Relaxed point defects in Ca15S12Sb4As2Mg6 (C2/m)

Each is one defect in a periodic cell, named by the atoms that it adds and removes. Nearby atoms may have rearranged, and its site needn't be the most stable one. Unless it was free, the lattice is the bulk crystal's, which may come from another functional.

One S vacancy (As6Ca45Mg18S35Sb12), relaxed in r2SCAN+rVV10:
116
Lattice="0 12.7253 0 -11.0239 -19.088 0.0048 -2.4619 0 20.2525" pbc="T T T"
Ca -3.682 -6.363 0.026
Ca -3.684 -2.122 0.012
Ca -0.003 0 -0.002
Ca -3.684 2.122 0.012
Ca -0.001 4.244 0.001
Ca -0.001 8.482 0.001
S -8.573 -10.606 1.564
S -8.577 -6.363 1.564
S -4.908 -4.245 1.594
S -8.573 -2.12 1.564
S -4.91 0 1.576
S -1.22 2.122 1.574
S -4.908 4.245 1.594
S -1.224 6.363 1.59
S -1.22 10.603 1.574
Ca -9.782 -12.725 3.14
Ca -9.787 -8.486 3.14
Ca -6.179 -6.363 3.145
Ca -9.787 -4.239 3.14
Ca -6.143 -2.119 3.149
Ca -2.448 0 3.139
Ca -6.143 2.119 3.149
Ca -2.432 4.22 3.141
Ca -2.432 8.505 3.141
S -10.996 -14.851 4.727
S -10.996 -10.599 4.727
S -7.39 -8.491 4.727
S -11.01 -6.363 4.724
S -7.39 -4.234 4.727
S -3.658 -2.11 4.69
S -7.376 0 4.729
S -3.658 2.11 4.69
Ca -4.908 -4.222 6.212
Ca -4.893 0 6.217
Ca -4.908 4.222 6.212
Ca -8.618 -10.601 6.332
Ca -8.625 -6.363 6.33
Ca -8.618 -2.125 6.332
Ca -1.166 2.12 6.283
Ca -1.112 6.363 6.3
Ca -1.166 10.605 6.283
As -9.802 -12.725 8.208
As -9.81 -8.483 8.202
Sb -6.107 -6.363 8.16
As -9.81 -4.242 8.202
Sb -6.109 -2.122 8.178
Sb -2.444 0 8.185
Sb -6.109 2.122 8.178
Sb -2.445 4.248 8.167
Sb -2.445 8.477 8.167
Mg -10.949 -14.847 9.109
Mg -10.949 -10.603 9.109
Mg -10.945 -6.363 9.109
Mg -7.442 -8.479 9.16
Mg -7.442 -4.247 9.16
Mg -7.436 0 9.169
Mg -3.644 -2.127 9.288
Mg -3.644 2.127 9.288
Mg -3.651 6.363 9.284
Mg -9.831 -12.725 10.972
Mg -9.834 -8.483 10.968
Mg -9.834 -4.242 10.968
Mg -6.042 -6.363 11.091
Mg -6.039 -2.123 11.098
Mg -2.542 0 11.148
Mg -6.039 2.123 11.098
Mg -2.539 4.244 11.146
Mg -2.539 8.482 11.146
Sb -11.041 -14.846 12.076
Sb -11.041 -10.605 12.076
Sb -7.374 -8.483 12.083
Sb -11.042 -6.363 12.076
Sb -7.374 -4.243 12.083
As -3.673 -2.123 12.059
Sb -7.37 0 12.086
As -3.673 2.123 12.059
As -3.676 6.363 12.055
Ca -4.863 -4.242 13.926
Ca -4.861 0 13.928
Ca -4.863 4.242 13.926
Ca -12.319 -16.967 13.974
Ca -12.321 -12.725 13.973
Ca -8.591 -10.604 14.042
Ca -12.319 -8.484 13.974
Ca -8.592 -6.363 14.041
Ca -8.591 -2.121 14.042
S -6.11 -6.363 15.532
S -6.109 -2.121 15.533
S -2.477 0 15.535
S -6.109 2.121 15.533
S -2.478 4.242 15.534
S -2.478 8.483 15.534
S -9.83 -12.725 15.57
S -9.829 -8.484 15.57
S -9.829 -4.242 15.57
Ca -11.043 -14.846 17.12
Ca -11.043 -10.604 17.12
Ca -7.345 -8.482 17.111
Ca -11.041 -6.363 17.121
Ca -7.345 -4.243 17.111
Ca -3.703 -2.122 17.12
Ca -7.346 0 17.11
Ca -3.703 2.122 17.12
Ca -3.704 6.363 17.121
S -12.27 -16.967 18.687
S -12.271 -12.725 18.687
S -8.579 -10.603 18.681
S -12.27 -8.484 18.687
S -8.579 -6.363 18.685
S -4.916 -4.243 18.697
S -8.579 -2.122 18.681
S -4.916 0 18.694
S -4.916 4.243 18.697
Ca -9.806 -8.486 20.247
Ca -9.806 -4.239 20.247
Ca -9.807 0 20.247
